Relaxed surfaces of BaLaGa3O7 (Cmm2)

Miller indices refer to the conventional cell with roughly a = 11.6 Å, b = 11.8 Å, c = 5.5 Å. A slab's termination, or an adsorbate's site, needn't be the most stable one. Unless it was free, the lattice is the bulk crystal's, which may come from another functional.

A (221) slab (8 Ba, 24 Ga, 8 La and 56 O atoms), relaxed in r2SCAN with the first 41 atoms held:
96
Lattice="8.1678 0 0 0.1093 13.5724 0 0 0 29.4037" pbc="T T F"
Ga 5.29 9.476 12.17
Ga 6.968 3.008 12.311
O 4.139 8.059 12.525
La 5.441 5.92 12.566
Ba 6.932 12.775 12.627
O 0.837 10.597 12.797
O 1.419 7.739 13.072
O 1.286 0.06 13.244
Ga 4.084 2.174 13.204
O 5.405 3.482 13.233
Ga 8.222 8.96 13.204
O 5.175 10.849 13.347
O 4.695 0.505 13.666
O 8.168 2.786 13.666
La 2.836 11.837 13.719
Ba 1.345 5.128 13.769
Ga 2.987 8.108 13.985
Ga 1.199 1.545 14.252
O 6.882 5.958 14.423
O 2.763 2.562 14.454
O 3.473 6.486 14.734
O 7.44 9.019 14.89
O 3.102 9.619 14.981
O 6.858 12.825 15.328
Ga 5.181 0.232 15.432
Ga 6.968 7.337 15.572
La 5.441 10.249 15.828
O 4.139 12.388 15.787
Ba 6.823 3.531 15.888
O 0.727 1.353 16.058
O 1.419 12.068 16.333
O 1.286 4.389 16.505
Ga 4.084 6.503 16.466
O 5.405 7.811 16.494
Ga 8.222 13.289 16.466
O 5.066 1.606 16.609
O 4.695 4.834 16.927
O 8.168 7.115 16.927
La 2.727 2.594 16.981
Ba 1.345 9.457 17.03
Ga 2.987 12.437 17.247
O 6.79 10.707 8.138
O 7.402 0.427 8.483
O 6.923 4.122 8.791
Ga 7.09 12.255 8.872
O 4.197 3.712 9.231
Ga 5.434 5.017 9.238
Ba 7.133 8.553 9.25
La 5.796 1.676 9.312
O 0.836 6.358 9.695
O 5.329 12.864 9.749
Ga 0.129 4.719 9.929
O 5.102 6.613 9.896
O 1.428 9.27 10.1
O 1.32 3.362 10.166
Ga 4.327 11.489 10.215
Ba 1.306 0.77 10.44
O 4.813 9.797 10.41
O 8.166 12.055 10.429
La 2.653 7.41 10.535
Ga 3.03 3.722 10.694
Ga 1.218 10.815 10.958
O 2.799 11.879 11.098
O 6.958 1.572 11.228
O 3.545 2.096 11.438
O 7.242 4.681 11.523
O 3.197 5.226 11.736
O 6.869 8.531 12.031
Ga 1.217 5.913 17.493
O 2.756 6.923 17.69
O 6.921 10.351 17.699
O 3.447 10.799 17.97
O 2.968 0.383 18.235
O 7.524 13.398 18.209
Ga 5.17 4.556 18.697
O 6.69 3.436 18.829
O 3.93 3.21 18.925
Ga 7.011 11.727 18.889
La 5.139 0.999 19.143
Ba 6.781 7.989 19.224
O 0.649 5.66 19.253
Ga 0.132 3.967 19.43
O 5.183 6.091 19.576
O 5.357 12.153 19.613
Ga 4.184 10.687 19.705
O 1.271 2.685 19.86
O 1.224 8.638 19.93
O 4.525 8.953 20.087
La 3.095 6.941 20.185
O 8.182 11.463 20.291
Ba 1.547 0.122 20.443
Ga 1.368 10.304 20.447
Ga 3.005 3.195 20.601
O 2.797 11.306 20.81
O 3.712 1.534 20.949
O 2.916 4.874 21.164

A (110) slab (8 Ba, 24 Ga, 8 La and 56 O atoms), relaxed in r2SCAN with the first 44 atoms held:
96
Lattice="8.1678 0 0 0 10.8401 0 0 0 32.1341" pbc="T T F"
O 6.858 3.753 12.613
O 6.858 9.173 12.613
O 5.175 1.103 13.006
O 5.175 6.523 13.006
Ga 5.29 2.909 13.12
Ga 5.29 8.329 13.12
La 2.836 0.09 13.303
O 0.837 1.637 13.294
La 2.836 5.51 13.303
O 0.837 7.057 13.294
Ba 6.932 -0.001 14.74
O 4.804 3.753 14.694
Ba 6.932 5.419 14.74
O 4.804 9.173 14.694
O 1.396 4.363 14.763
O 1.396 9.783 14.763
Ga 1.309 2.57 14.852
Ga 1.309 7.99 14.852
O 2.872 1.637 15.303
O 2.872 7.057 15.303
O 0.109 1.931 16.067
Ga 4.193 2.698 16.067
O 0.109 7.351 16.067
Ga 4.193 8.118 16.067
O 5.514 1.637 16.831
O 5.514 7.057 16.831
Ga 7.078 2.57 17.283
Ga 7.078 7.99 17.283
Ba 1.454 -0.001 17.394
O 3.582 3.753 17.44
O 6.991 4.363 17.371
Ba 1.454 5.419 17.394
O 3.582 9.173 17.44
O 6.991 9.783 17.371
La 5.55 0.09 18.831
O 7.55 1.637 18.84
La 5.55 5.51 18.831
O 7.55 7.057 18.84
Ga 3.096 2.909 19.014
Ga 3.096 8.329 19.014
O 3.212 1.103 19.128
O 3.212 6.523 19.128
O 1.528 3.753 19.521
O 1.528 9.173 19.521
O 5.722 1.603 8.483
O 0.877 2.592 8.469
Ga 4.966 3.191 8.687
O 5.512 6.85 8.794
Ga 7.41 2.369 9.074
Ba 1.444 0.011 9.216
O 6.501 4.056 9.206
Ba 1.124 5.207 9.238
O 3.486 3.905 9.287
Ga 6.664 8.062 9.255
O 7.106 9.74 9.262
O 3.685 9.502 9.426
La 5.364 0.008 10.566
O 7.61 7.072 10.577
O 7.479 1.524 10.726
La 5.368 5.65 10.738
Ga 3.05 8.406 10.737
O 3.117 1.186 10.904
Ga 2.9 2.958 10.861
O 3.05 6.574 10.908
O 1.352 3.813 11.373
O 1.472 9.234 11.359
Ga 0.021 2.658 11.998
O 4.103 3.827 11.982
Ga 0.115 8.165 11.96
O 4.125 9.236 12.044
O 4.261 3.816 20.09
Ga 0.198 8.078 20.136
Ga 0.104 2.744 20.174
O 4.283 9.247 20.152
O 6.915 3.814 20.775
O 7.034 9.233 20.761
O 5.336 1.154 21.226
O 5.269 6.606 21.23
Ga 5.487 8.378 21.273
La 3.019 0.23 21.396
Ga 5.337 2.986 21.397
O 0.908 6.944 21.408
O 0.776 1.652 21.557
La 3.022 5.428 21.568
O 4.702 4.082 22.708
O 4.901 9.325 22.848
Ga 1.722 2.642 22.879
O 1.281 4.32 22.872
Ba 6.942 5.431 22.918
O 1.885 9.476 22.928
Ba 7.262 10.627 22.896
Ga 0.977 7.789 23.06
O 2.875 1.43 23.34
Ga 3.421 8.611 23.447
O 2.664 7.023 23.651
O 7.509 8.012 23.665

A (221) slab (8 Ba, 24 Ga, 8 La and 56 O atoms), relaxed in r2SCAN with the first 41 atoms held:
96
Lattice="8.1678 0 0 0.1093 13.5724 0 0 0 29.4037" pbc="T T F"
Ga 5.29 9.476 12.17
Ga 6.968 3.008 12.311
O 4.139 8.059 12.525
La 5.441 5.92 12.566
Ba 6.932 12.775 12.627
O 0.837 10.597 12.797
O 1.419 7.739 13.072
O 1.286 0.06 13.244
Ga 4.084 2.174 13.204
O 5.405 3.482 13.233
Ga 8.222 8.96 13.204
O 5.175 10.849 13.347
O 4.695 0.505 13.666
O 8.168 2.786 13.666
La 2.836 11.837 13.719
Ba 1.345 5.128 13.769
Ga 2.987 8.108 13.985
Ga 1.199 1.545 14.252
O 6.882 5.958 14.423
O 2.763 2.562 14.454
O 3.473 6.486 14.734
O 7.44 9.019 14.89
O 3.102 9.619 14.981
O 6.858 12.825 15.328
Ga 5.181 0.232 15.432
Ga 6.968 7.337 15.572
La 5.441 10.249 15.828
O 4.139 12.388 15.787
Ba 6.823 3.531 15.888
O 0.727 1.353 16.058
O 1.419 12.068 16.333
O 1.286 4.389 16.505
Ga 4.084 6.503 16.466
O 5.405 7.811 16.494
Ga 8.222 13.289 16.466
O 5.066 1.606 16.609
O 4.695 4.834 16.927
O 8.168 7.115 16.927
La 2.727 2.594 16.981
Ba 1.345 9.457 17.03
Ga 2.987 12.437 17.247
O 7.042 10.2 8.103
O 6.956 4.322 8.6
O 4.15 3.701 9.287
Ga 5.448 4.944 9.284
Ba 7.278 8.075 9.253
O 3.526 13.413 9.256
Ga 6.859 11.285 9.427
La 5.067 1.405 9.615
O 0.978 6.179 9.687
Ga 0.107 4.607 9.864
O 5.076 6.533 9.984
O 5.903 12.766 9.987
O 1.473 9.114 10.143
Ga 4.217 11.918 10.114
O 1.27 3.241 10.178
O 5.206 10.288 10.43
O 0.159 11.883 10.368
Ba 1.31 0.628 10.534
La 2.701 7.295 10.553
Ga 2.938 3.725 10.711
Ga 1.351 10.668 10.998
O 6.756 1.598 11.188
O 2.89 11.673 11.345
O 3.524 2.077 11.439
O 7.183 4.654 11.435
O 3.165 5.163 11.799
O 6.852 8.466 12.049
Ga 1.158 5.82 17.594
O 2.717 6.885 17.715
O 6.913 10.377 17.698
O 3.441 10.814 18.004
O 2.859 0.431 18.218
O 7.539 13.391 18.192
O 6.621 3.581 18.516
Ga 5.116 4.651 18.709
Ga 6.94 11.742 18.887
La 5.413 1.155 19.037
O 3.771 3.407 19.168
Ba 6.847 8.102 19.226
O 0.858 5.01 19.275
O 5.239 6.237 19.503
O 5.334 12.333 19.573
Ga 4.161 10.904 19.739
Ga 7.91 3.323 19.785
O 1.263 8.79 19.837
La 3.278 7.37 20.133
Ga 2.405 4.219 20.245
O 4.718 9.238 20.172
Ba 1.094 0.24 20.329
O 8.034 11.454 20.34
O 7.014 1.819 20.432
Ga 1.328 10.443 20.423
O 1.358 2.751 20.456
O 2.72 11.484 20.79
O 2.925 5.521 21.304

A (131) slab (8 Ba, 24 Ga, 8 La and 56 O atoms), relaxed in r2SCAN with the first 40 atoms held:
96
Lattice="9.8025 0 0 -3.7177 12.1324 0 0 0 28.0553" pbc="T T F"
O 2.827 8.075 11.81
La -1.496 9.102 11.81
O -2.061 11.38 11.911
Ga 0.577 3.065 11.979
Ga 6.874 5.65 11.99
Ba 4.965 11.79 12.315
Ba 4.118 3.684 12.391
Ga 4.547 7.743 12.359
O 4.394 0.687 12.491
O 6.812 3.871 12.499
Ga 1.988 9.578 12.492
O 1.929 2.15 12.789
La 0.675 6.259 12.793
Ga 2.575 0.448 12.884
O -1.834 6.792 12.875
O 0.521 8.718 13.246
O -0.21 3.976 13.418
O 2.89 10.661 13.632
Ga 7.905 3.347 13.879
O 2.51 5.395 13.98
O 7.83 1.523 14.075
O 4.483 7.835 14.215
O 2.698 0.167 14.735
O -1.705 9.451 14.765
O 5.824 11.414 14.85
La 5.219 0.309 14.851
O 4.653 2.588 14.951
Ga 3.574 6.405 15.019
Ga 0.069 8.989 15.03
Ba 1.877 2.997 15.355
Ba 7.115 7.023 15.431
Ga -2.258 11.083 15.399
Ga 8.702 0.785 15.532
O 7.391 4.027 15.531
O 0.007 7.21 15.539
O 4.926 5.489 15.829
La 3.672 9.599 15.833
Ga 5.572 3.787 15.924
O 1.163 10.131 15.916
O 3.518 12.058 16.286
O 2.429 10.773 8.223
O 8.249 1.203 8.294
O 2.124 2.786 8.742
O -0.24 4.664 8.765
O 2.717 5.762 8.823
Ga 3.655 11.822 8.886
O 4.708 8.05 9.1
Ba 2.028 8.598 9.12
Ba 1.075 0.202 9.248
Ga 3.782 2.306 9.178
Ga 1.544 4.459 9.248
La 4.883 5.902 9.154
O 3.705 0.603 9.632
O 5.079 3.437 9.601
O -2.239 9.374 9.643
La 7.613 2.712 9.718
Ga -0.858 6.03 9.721
O 5.061 10.966 9.794
Ga 5.772 9.283 9.893
O 7.26 5.519 10.131
O 6.621 0.62 10.492
O -0.01 7.26 10.631
Ga 1.234 12.087 10.828
O -0.432 1.97 10.997
O 1.408 4.507 11.149
O 1.057 10.286 11.079
O 5.069 6.069 11.737
O 5.77 8.966 11.794
O 2.818 7.327 16.472
O -0.179 1.898 16.609
Ga 1.15 6.667 16.906
O 5.522 8.789 17.149
O 1.18 4.858 17.258
O -2.163 11.133 17.275
O 5.768 3.369 17.715
O 2.52 2.144 17.819
La 8.255 3.622 17.868
Ga 6.756 0.28 18.13
Ga 6.696 9.76 18.126
O 7.582 5.936 18.23
O 4.973 0.738 18.354
Ga 4.285 2.467 18.39
O 0.557 7.536 18.432
Ba 0.365 10.325 18.414
Ga 1.862 3.787 18.641
Ba 4.746 6.279 18.587
O 2.958 10.595 18.574
La 0.47 0.892 18.673
Ga -1.185 7.272 18.699
O 7.981 1.409 18.793
O -1.816 8.89 19.091
O 0.309 3.15 19.337
O 3.554 3.982 19.322
O 5.734 10.811 19.343
Ga 4.26 9.727 19.489
O 4.177 8.127 20.091

A (111) slab (6 Ba, 18 Ga, 6 La and 42 O atoms), relaxed in r2SCAN with the first 30 atoms held:
72
Lattice="8.1678 0 0 0.1093 9.8019 0 0 0 29.6243" pbc="T T F"
Ga 1.309 4.371 12.164
O 6.858 1.851 12.416
O 4.139 1.287 12.703
O 2.872 5.263 12.692
Ga 5.29 2.741 12.839
Ba 1.454 7.911 12.9
O 1.419 0.803 13.112
Ga 0.055 1.91 13.643
O 0.837 3.589 13.803
O 6.991 8.476 13.793
Ga 2.987 0.847 14.096
O 3.582 8.87 14.263
O 5.175 3.644 14.407
Ba 6.932 5.7 14.368
La 2.836 4.452 15.086
O 1.396 6.303 15.235
O 7.44 1.406 15.252
Ga 7.078 9.394 15.336
O 3.102 1.94 15.537
O 4.804 6.583 15.781
Ga 4.193 8.31 15.901
O 5.514 9.534 16.363
La 5.441 2.253 16.546
O 0.109 8.734 16.54
Ga 1.309 7.368 16.68
O 6.858 4.848 16.932
O 4.139 4.284 17.219
O 2.872 8.26 17.208
Ba 1.345 1.106 17.416
Ga 5.29 5.738 17.355
O 7.162 9.6 7.905
O 4.253 8.22 8.25
Ba 1.349 5.054 8.531
Ga 5.657 9.154 8.76
O 1.386 7.55 8.871
Ga 0.215 8.915 9.096
O 7.236 5.033 9.381
Ga 3.116 7.664 9.544
O 0.886 0.581 9.814
Ba 7.044 2.422 9.843
O 3.337 5.847 9.851
O 5.079 0.621 10.023
O 7.012 8.103 10.247
La 2.784 1.335 10.656
O 1.466 3.333 10.701
Ga 7.022 6.23 10.685
O 3.244 8.63 11.135
O 4.83 3.553 11.257
Ga 4.172 5.261 11.347
O 5.539 6.41 11.852
O 0.127 5.807 12.016
La 5.453 8.943 12.008
O 1.38 3.788 17.718
Ga 8.205 4.936 18.184
O 0.838 6.613 18.347
O 6.95 1.611 18.356
Ga 2.962 3.829 18.63
O 3.41 2.048 18.79
Ba 6.918 8.777 18.896
O 5.322 6.575 18.987
La 3.004 7.679 19.465
O 7.345 4.342 19.756
Ga 7.067 2.472 19.939
O 1.336 9.256 19.916
O 3.249 5.035 19.995
O 4.575 9.318 19.999
Ga 4.114 1.285 20.345
O 5.353 2.665 20.7
La 5.329 4.94 20.736
Ga 1.349 0.854 21.049
O 7.997 1.706 21.279
O 2.89 1.369 21.712

A (021) slab (6 Ba, 18 Ga, 6 La and 42 O atoms), relaxed in r2SCAN with the first 27 atoms held:
72
Lattice="9.8025 0 0 -3.088 9.3034 0 0 0 27.5302" pbc="T T F"
Ba 8.682 0.809 11.701
O 5.987 0.951 11.865
O 7.698 3.322 11.865
Ga 5.925 2.798 11.964
O 0.17 5.149 12.587
O 1.881 7.52 12.587
O 3.207 0.75 12.767
O 7.013 6.023 12.767
La 2.322 3.112 12.923
La 4.492 6.119 12.923
Ga 4.895 0.005 12.997
Ga 8.252 4.656 12.997
O 4.831 3.588 13.174
Ga 1.009 6.346 13.722
O 0.487 1.907 13.762
O 5.058 8.24 13.762
O 2.476 5.288 14.154
Ba -1.968 8.495 14.277
O 5.408 0.107 14.781
O 8.317 4.137 14.781
Ga -0.577 2.522 15.074
Ga 4.139 9.056 15.074
O 0.107 6.998 15.154
O 7.873 1.392 15.541
Ba 5.685 2.972 15.666
O 2.99 3.113 15.829
O 4.702 5.485 15.829
O 0.851 1.247 8.052
O 5.799 8.103 8.052
Ga 9.075 0.525 8.258
O 3.176 2.862 8.805
O 4.999 5.388 8.805
O 7.741 1.488 9.057
Ga 1.392 2.629 9.104
O 0.143 3.964 9.13
Ga 4.658 7.154 9.104
O 2.997 7.919 9.13
La 5.321 0.722 9.222
La 7.705 4.026 9.222
Ga 4.052 4.151 9.733
O -1.649 6.034 10.035
O 0.468 8.968 10.035
Ba 1.034 6.329 10.114
O 5.545 3.073 10.193
O 1.433 1.977 10.933
O 5.29 7.321 10.933
Ga 2.34 0.375 11.104
Ga 7.096 6.964 11.104
O 3.17 4.787 11.263
O -2.06 8.561 11.732
Ga 2.929 4.961 15.884
O 2.197 0.341 16.731
O 7.083 7.111 16.731
O 0.181 2.872 16.776
La -0.76 5.386 16.765
O 4.046 8.227 16.776
La 1.364 8.328 16.765
Ga 1.875 2.145 16.942
Ga 5.269 6.848 16.942
O 1.855 5.736 17.16
Ga -1.798 8.372 17.884
O 5.191 1.036 18.056
O 7.367 4.05 18.056
Ba 8.093 1.234 18.211
O -0.3 7.291 18.16
O 2.479 2.686 18.671
O 4.947 6.104 18.671
Ga 4.173 2.175 18.894
Ga 5.965 4.658 18.894
O -2.963 9.213 18.896
Ba 2.613 5.189 19.399
O 4.88 3.553 19.862

A (100) slab (8 Ba, 24 Ga, 8 La and 56 O atoms), relaxed in r2SCAN:
96
Lattice="10.8401 0 0 0 11.628 0 0 0 27.2734" pbc="T T F"
O 9.312 0 7.795
O 6.929 5.814 7.865
O 9.655 4.25 8.045
O 9.655 7.378 8.045
Ba 0.019 2.042 8.187
Ba 0.019 9.586 8.187
Ga 7.953 4.366 8.313
Ga 7.953 7.262 8.313
Ga 8.394 0 9.328
O 1.52 3.801 9.414
O 1.52 7.827 9.414
O 6.921 3.6 9.556
O 6.921 8.028 9.556
O 1.042 0 9.675
La 0.181 5.814 9.676
O 6.721 0 9.932
Ga 2.762 0 10.02
La 5.441 5.814 10.007
O 3.686 1.489 10.344
O 9.226 1.483 10.305
O 3.686 10.139 10.344
O 9.226 10.145 10.305
Ga 2.636 3.047 10.633
Ga 2.636 8.581 10.633
Ga 8.096 2.855 10.827
Ga 8.096 8.773 10.827
O 3.826 4.406 11.132
O 3.826 7.222 11.132
O 9.178 4.354 11.15
O 9.178 7.274 11.15
La 5.517 0 11.693
La 10.557 0 11.837
O 1.071 5.814 11.87
Ga 2.862 5.814 11.943
O 6.53 5.814 11.905
Ga 8.354 5.814 11.937
O 1.679 2.455 12.109
O 1.679 9.173 12.109
O 7.072 2.291 12.234
O 7.072 9.337 12.234
O 1.582 0 13.464
Ga 2.501 1.619 13.521
Ga 2.501 10.009 13.521
O 9.717 1.451 13.606
Ba 10.836 3.893 13.571
O 3.552 5.814 13.625
O 8.972 5.814 13.648
Ba 10.836 7.735 13.571
O 9.717 10.177 13.606
O 4.297 1.451 13.667
Ba 5.416 3.893 13.703
Ba 5.416 7.735 13.703
O 4.297 10.177 13.667
O 7.002 0 13.81
Ga 7.921 1.619 13.753
Ga 7.921 10.009 13.753
O 1.652 2.291 15.039
O 1.652 9.337 15.039
O 7.099 2.455 15.165
O 7.099 9.173 15.165
Ga 2.934 5.814 15.337
Ga 8.282 5.814 15.33
La 5.137 0 15.437
O 1.11 5.814 15.369
O 6.491 5.814 15.403
La 0.096 0 15.58
O 3.758 4.354 16.123
O 9.246 4.406 16.141
O 9.246 7.222 16.141
O 3.758 7.274 16.123
Ga 2.676 2.855 16.446
Ga 2.676 8.773 16.446
Ga 8.056 3.047 16.64
Ga 8.056 8.581 16.64
O 9.106 1.489 16.929
O 9.106 10.139 16.929
O 3.806 1.483 16.968
O 3.806 10.145 16.968
O 1.301 0 17.341
Ga 8.182 0 17.253
La 0.021 5.814 17.267
O 6.462 0 17.598
La 5.601 5.814 17.598
O 1.501 3.6 17.717
O 1.501 8.028 17.717
Ga 2.974 0 17.946
O 6.94 3.801 17.859
O 6.94 7.827 17.859
Ga 2.533 4.366 18.96
Ga 2.533 7.262 18.96
Ba 5.439 2.042 19.086
Ba 5.439 9.586 19.086
O 4.235 4.25 19.229
O 4.235 7.378 19.229
O 1.509 5.814 19.408
O 3.892 0 19.478
